Relaxed structures from a DFT study of these cases:
- solid In(C9H19N2)2Cl (C9H19N2 has SMILES CCC(=NC(C)C)[N-]C(C)C); molecular crystal, 2 formula units per primitive cell, hypothetical packing copied from the Al analogue
- gaseous In(C9H19N2)2Cl (C9H19N2 has SMILES CCC(=NC(C)C)[N-]C(C)C); 2 formula units per primitive cell, hypothetical packing copied from the Al analogue

They can include metastable forms, forms that only their symmetry keeps from distorting, and reference structures, such as a clean host or a free molecule. Many lattices were held, and may come from another functional.

The crystal (In(C9H19N2)2Cl), relaxed in rev-vdW-DF2 with the lattice free:
{"group": "C2/c", "cell": {"a": 18.715, "b": 8.199, "c": 15.227, "beta": 102.47}, "sites": [["C", "8f", 0.0208, 0.2113, 0.579], ["C", "8f", 0.0561, 0.3069, 0.5133], ["C", "8f", 0.0779, 0.1163, 0.6471], ["C", "8f", 0.092, 0.3355, 0.8883], ["C", "8f", 0.1425, 0.2475, 0.9639], ["C", "8f", 0.1623, 0.0797, 0.931], ["C", "8f", 0.1894, 0.4851, 0.8341], ["C", "8f", 0.2021, 0.3561, 0.3886], ["C", "8f", 0.2032, 0.4859, 0.2399], ["Cl", "4e", 0, 0.234, 0.25], ["H", "8f", 0.0149, 0.3714, 0.4628], ["H", "8f", 0.0176, 0.1215, 0.9601], ["H", "8f", 0.0519, 0.0409, 0.6911], ["H", "8f", 0.0867, 0.225, 0.4775], ["H", "8f", 0.0944, 0.3987, 0.5502], ["H", "8f", 0.1098, 0.0351, 0.6122], ["H", "8f", 0.1127, 0.0103, 0.9005], ["H", "8f", 0.1158, 0.2339, 0.0213], ["H", "8f", 0.1159, 0.2016, 0.6896], ["H", "8f", 0.1631, 0.2627, 0.3553], ["H", "8f", 0.1639, 0.3951, 0.2039], ["H", "8f", 0.1922, 0.3209, 0.988], ["H", "8f", 0.1933, 0.3739, 0.4572], ["H", "8f", 0.1942, 0.007, 0.9865], ["H", "8f", 0.1949, 0.093, 0.8792], ["H", "8f", 0.1973, 0.401, 0.7], ["H", "8f", 0.2293, 0.392, 0.8675], ["H", "8f", 0.241, 0.0614, 0.7555], ["H", "8f", 0.2418, 0.1896, 0.6064], ["In", "4e", 0, 0.4699, 0.75], ["N", "8f", 0.0192, 0.3208, 0.8733], ["N", "8f", 0.1152, 0.425, 0.8268]]}

A free molecule (18 C, 1 Cl, 38 H, 1 In and 4 N atoms), relaxed in rev-vdW-DF2:
62
pbc="F F F"
H 4.26 3.06 0.877
H 2.688 2.516 1.517
H 2.806 3.102 -0.155
H -4.469 0.648 2.808
H -2.907 1.374 2.349
H -2.964 -0.3 2.941
H 4.066 -0.501 -2.517
H 3.809 0.186 -4.144
H 2.664 -1.022 -3.482
H 0.803 2.274 -3.207
H 0.695 0.615 -3.865
H 1.859 1.776 -4.556
H 1.578 -2.653 2.096
H 3.285 -2.213 1.858
H 2.542 -2.061 3.478
H -0.166 -0.727 2.557
H 0.425 0.952 2.632
H 0.853 -0.199 3.931
H -3.883 -2.745 -0.71
H -3.574 -4.352 0.004
H -2.401 -3.632 -1.143
H -0.748 -3.237 2.25
H -0.51 -3.895 0.604
H -1.697 -4.646 1.703
H -3.254 1.659 -2.408
H -1.541 1.991 -2.754
H -2.613 3.319 -2.228
H -0.625 2.608 0.906
H -1.06 3.876 -0.277
H 0.063 2.559 -0.736
H 4.292 1.138 -0.74
H 4.174 0.541 0.916
H -4.301 -0.977 0.901
H -4.243 0.68 0.298
H 3.094 1.823 -2.385
H 2.762 0.17 2.349
H -3.054 -2.548 1.664
H -2.895 2.19 -0.004
Cl 0.142 -2.524 -2.509
N 1.77 0.501 -1.414
N 1.681 -0.393 0.634
N -1.713 -1.51 0.411
N -1.689 0.536 -0.491
C 3.331 2.528 0.623
C -3.498 0.445 2.332
C 3.3 -0.159 -3.23
C 1.386 1.438 -3.622
C 2.364 -1.944 2.397
C 0.69 -0.096 2.847
C -3.098 -3.412 -0.32
C -1.259 -3.688 1.386
C -2.382 2.251 -2.092
C -0.842 2.803 -0.156
C 3.632 1.101 0.139
C -3.69 -0.062 0.894
C 2.44 0.959 -2.624
C 1.939 -0.511 2.061
C -2.339 -2.754 0.84
C -2.02 1.945 -0.635
C 2.359 0.374 -0.224
C -2.36 -0.356 0.243
In 0.046 -0.82 -0.815
